Relaxed structures: Pnma SnS(100) on R-3m RbLaSe2(0001)

2 cells of SnS(100) on 2 of RbLaSe2(0001), with [001] along [11-20]; the film is strained by +0.4% and −2.9% in the plane and +1.0% along its normal. The learned potential PET-MAD placed the film on the substrate, for up to three pairs of terminations. DFT then relaxed up to 6 Å on each side of the interface, with the rest of the substrate held and the rest of the film rigid, and the same atoms of each slab alone.

The interface (6 La, 6 Rb, 16 S, 12 Se and 16 Sn atoms), relaxed in r2SCAN+rVV10:
56
Lattice="-2.2214 3.8476 0 -6.6642 -3.8476 0 0 0 60.48" pbc="T T F"
Rb -4.475 -0.021 7.373
Se -6.664 -1.282 9.414
Se -2.232 -1.287 9.372
La -4.468 -2.577 11.014
La -2.203 1.293 10.974
Se -4.443 0 12.604
Se 0 0 12.604
Rb -6.664 -1.282 14.933
Rb -2.221 -1.282 14.933
Se -4.443 -2.565 17.262
Se -2.221 1.282 17.262
La -4.443 0 18.876
La 0 0 18.876
Se -6.664 -1.282 20.491
Se -2.221 -1.282 20.491
Rb -4.443 -2.565 22.819
Rb -2.221 1.282 22.819
Se -8.85 -0.004 25.138
Se -4.443 -0.022 25.14
La -4.403 2.562 26.729
La -6.664 -1.312 26.782
Se -2.205 1.268 28.341
Se -6.633 1.26 28.377
Rb -4.374 -0.032 30.341
Sn -6.836 0.525 33.182
Sn -3.454 2.468 33.172
S -7.136 -2.753 33.557
S -3.79 -0.846 33.58
S -3.239 2.055 35.743
S -6.582 0.127 35.752
Sn -7.361 -2.361 36.139
Sn -4.038 -0.418 36.149
Sn -5.143 -2.345 38.828
Sn -1.811 -0.421 38.828
S -8.158 -0.978 39.181
S -4.826 0.945 39.181
S -5.377 -1.944 41.432
S -2.045 -0.021 41.432
Sn -7.917 -1.387 41.784
Sn -4.585 0.536 41.784
Sn -6.8 0.536 44.463
Sn -3.468 2.46 44.463
S -7.115 -2.751 44.821
S -3.783 -0.828 44.821
S -6.561 0.129 47.066
S -3.229 2.053 47.066
Sn -7.356 -2.351 47.425
Sn -4.024 -0.427 47.425
Sn -5.177 -2.28 50.144
Sn -1.845 -0.357 50.144
S -8.183 -0.916 50.502
S -4.851 1.008 50.502
S -5.411 -1.867 52.702
S -2.078 0.056 52.702
Sn -7.958 -1.306 53.078
Sn -4.626 0.618 53.078

The strained slab of Pnma SnS(100) alone (16 S and 16 Sn atoms), relaxed in r2SCAN+rVV10:
32
Lattice="-2.2214 3.8476 0 -6.6642 -3.8476 0 0 0 33.6" pbc="T T F"
Sn -6.789 0.523 6.858
Sn -3.457 2.447 6.858
S -7.111 -2.766 7.239
S -3.78 -0.842 7.24
S -6.562 0.129 9.421
S -3.231 2.053 9.421
Sn -7.348 -2.357 9.804
Sn -4.015 -0.433 9.804
Sn -5.154 -2.298 12.501
Sn -1.821 -0.374 12.501
S -8.168 -0.931 12.854
S -4.836 0.993 12.854
S -5.387 -1.897 15.105
S -2.055 0.027 15.105
Sn -7.928 -1.34 15.457
Sn -4.596 0.584 15.457
Sn -6.811 0.584 18.137
Sn -3.478 2.507 18.137
S -7.125 -2.704 18.494
S -3.793 -0.781 18.494
S -6.571 0.177 20.739
S -3.239 2.1 20.739
Sn -7.366 -2.304 21.098
Sn -4.034 -0.38 21.098
Sn -5.187 -2.233 23.817
Sn -1.855 -0.309 23.817
S -8.194 -0.869 24.175
S -4.862 1.055 24.175
S -5.421 -1.82 26.375
S -2.089 0.104 26.375
Sn -7.969 -1.259 26.752
Sn -4.637 0.665 26.752
